Relaxed structures: R-3m RbHoSe2(10-14) on Fm-3m BaF2(110)

2 cells of RbHoSe2(10-14) on 3 of BaF2(110), with [1-210] along [1-10]; the film is strained by +4.2% and −0.2% in the plane and −0.4% along its normal. The learned potential PET-MAD placed the film on the substrate, for up to three pairs of terminations. DFT then relaxed up to 6 Å on each side of the interface, with the rest of the substrate held and the rest of the film rigid, and the same atoms of each slab alone.

The interface (27 Ba, 54 F, 12 Ho, 12 Rb and 24 Se atoms), relaxed in r2SCAN+rVV10:
129
Lattice="4.3524 0 0 0 18.4657 0 0 0 50.4" pbc="T T F"
F 2.176 1.424 7.206
F 2.177 4.73 7.195
F 2.176 7.579 7.206
F 2.177 10.885 7.195
F 2.176 13.734 7.206
F 2.177 17.04 7.195
Ba 4.351 0 7.283
Ba 4.351 6.155 7.283
Ba 4.351 12.31 7.283
F 0 1.529 9.34
Ba 2.174 3.079 9.261
F 4.351 4.629 9.339
F 0 7.684 9.34
Ba 2.174 9.234 9.261
F 4.351 10.784 9.339
F 0 13.839 9.34
Ba 2.174 15.39 9.261
F 4.351 16.939 9.339
Ba 4.351 0.001 11.535
F 2.175 1.545 11.502
F 2.177 4.61 11.502
Ba 4.351 6.156 11.535
F 2.175 7.7 11.502
F 2.177 10.765 11.502
Ba 4.351 12.311 11.535
F 2.175 13.856 11.502
F 2.177 16.921 11.502
F 0 1.539 13.701
Ba 2.176 3.078 13.701
F 0 4.616 13.701
F 0 7.694 13.701
Ba 2.176 9.233 13.701
F 0 10.772 13.701
F 0 13.849 13.701
Ba 2.176 15.388 13.701
F 0 16.927 13.701
Ba 0 0 15.877
F 2.176 1.539 15.877
F 2.176 4.616 15.877
Ba 0 6.155 15.877
F 2.176 7.694 15.877
F 2.176 10.772 15.877
Ba 0 12.31 15.877
F 2.176 13.849 15.877
F 2.176 16.927 15.877
F 0 1.539 18.053
Ba 2.176 3.078 18.053
F 0 4.616 18.053
F 0 7.694 18.053
Ba 2.176 9.233 18.053
F 0 10.772 18.053
F 0 13.849 18.053
Ba 2.176 15.388 18.053
F 0 16.927 18.053
Ba 0 0.03 20.229
Ba 0 6.153 20.232
F 2.176 7.712 20.246
Ba 0 12.288 20.218
F 2.176 13.808 20.187
F 2.176 16.955 20.197
F 2.176 1.583 20.296
F 2.176 4.594 20.283
F 2.176 10.753 20.252
F 0 7.724 22.338
F 0 16.869 22.285
F 0 4.636 22.403
F 0 13.813 22.365
Ba 2.177 15.348 22.374
F 0 1.593 22.492
Ba 2.176 3.154 22.548
Ba 2.176 9.21 22.463
F 0 10.769 22.489
F 2.177 7.537 24.303
F 2.177 16.935 24.384
Ba 0 6.231 24.521
Ba 0.001 12.349 24.549
F 2.177 13.781 24.515
Ba 0.001 18.335 24.458
F 2.177 4.738 24.576
F 2.177 10.86 25.246
F 2.177 1.3 25.309
Se 0.001 8.523 27.114
Rb 2.177 15.15 27.142
Ho 2.177 10.349 27.42
Ho 2.177 1.308 27.539
Rb 2.177 5.783 27.523
Se 0.001 17.868 27.5
Se 0.001 3.228 27.619
Se 0.001 12.364 27.679
Se 2.177 10.447 30.278
Se 2.177 1.288 30.366
Ho 0.001 3.166 30.531
Rb 0.001 7.783 30.504
Ho 0.001 12.372 30.53
Rb 0.001 16.985 30.601
Se 2.177 14.285 30.714
Se 2.177 5.1 30.75
Se 0.002 3.059 33.37
Se 0.002 12.292 33.37
Rb 2.176 0.396 33.591
Ho 2.176 5.011 33.59
Rb 2.176 9.629 33.591
Ho 2.176 14.244 33.59
Se 4.351 6.965 33.812
Se 4.351 16.197 33.812
Se 2.178 4.939 36.443
Se 2.178 14.172 36.443
Rb 0 2.276 36.665
Ho 0 6.891 36.663
Rb 0 11.509 36.665
Ho 0 16.124 36.663
Se 2.175 8.845 36.885
Se 2.175 18.078 36.885
Se 0 6.834 39.565
Se 0 16.066 39.565
Rb 2.177 4.198 39.791
Ho 2.175 8.734 39.778
Rb 2.177 13.431 39.791
Ho 2.175 17.967 39.778
Se 4.349 1.483 39.871
Se 4.349 10.716 39.871
Ho 4.347 1.567 42.613
Se 2.175 8.817 42.643
Ho 4.347 10.8 42.613
Se 2.175 18.049 42.643
Se 2.172 3.336 43.082
Rb 0.003 6.107 43.082
Se 2.172 12.569 43.082
Rb 0.003 15.34 43.082

The strained slab of R-3m RbHoSe2(10-14) alone (12 Ho, 12 Rb and 24 Se atoms), relaxed in r2SCAN+rVV10:
48
Lattice="4.3524 0 0 0 18.4657 0 0 0 30.24" pbc="T T F"
Rb 2.179 5.857 7.194
Se 0.001 8.651 7.212
Rb 2.179 15.088 7.187
Se 0.001 17.883 7.212
Se 0.001 3.143 7.646
Se 0.001 12.376 7.646
Ho 2.177 1.177 7.688
Ho 2.177 10.411 7.688
Se 2.178 1.258 10.398
Se 2.178 10.492 10.398
Ho 0.002 3.22 10.497
Rb 0.003 7.762 10.484
Ho 0.001 12.454 10.498
Rb 0.003 16.995 10.487
Se 2.178 5.108 10.703
Se 2.177 14.342 10.703
Se 0.003 3.104 13.364
Se 0.003 12.337 13.364
Rb 2.177 0.441 13.585
Ho 2.178 5.056 13.583
Rb 2.177 9.674 13.585
Ho 2.178 14.289 13.583
Se 0 7.01 13.806
Se 0 16.242 13.806
Se 2.179 4.984 16.437
Se 2.179 14.217 16.437
Rb 0.001 2.321 16.658
Ho 0.001 6.936 16.656
Rb 0.001 11.554 16.658
Ho 0.001 16.169 16.656
Se 2.176 8.89 16.879
Se 2.176 18.123 16.879
Se 0.001 6.879 19.558
Se 0.001 16.111 19.558
Rb 2.178 4.243 19.785
Ho 2.176 8.779 19.771
Rb 2.178 13.476 19.785
Ho 2.176 18.012 19.771
Se 4.35 1.528 19.864
Se 4.35 10.761 19.864
Ho 4.348 1.613 22.606
Se 2.177 8.862 22.637
Ho 4.348 10.845 22.606
Se 2.177 18.095 22.637
Se 2.173 3.381 23.076
Rb 0.004 6.152 23.076
Se 2.173 12.614 23.076
Rb 0.004 15.385 23.076
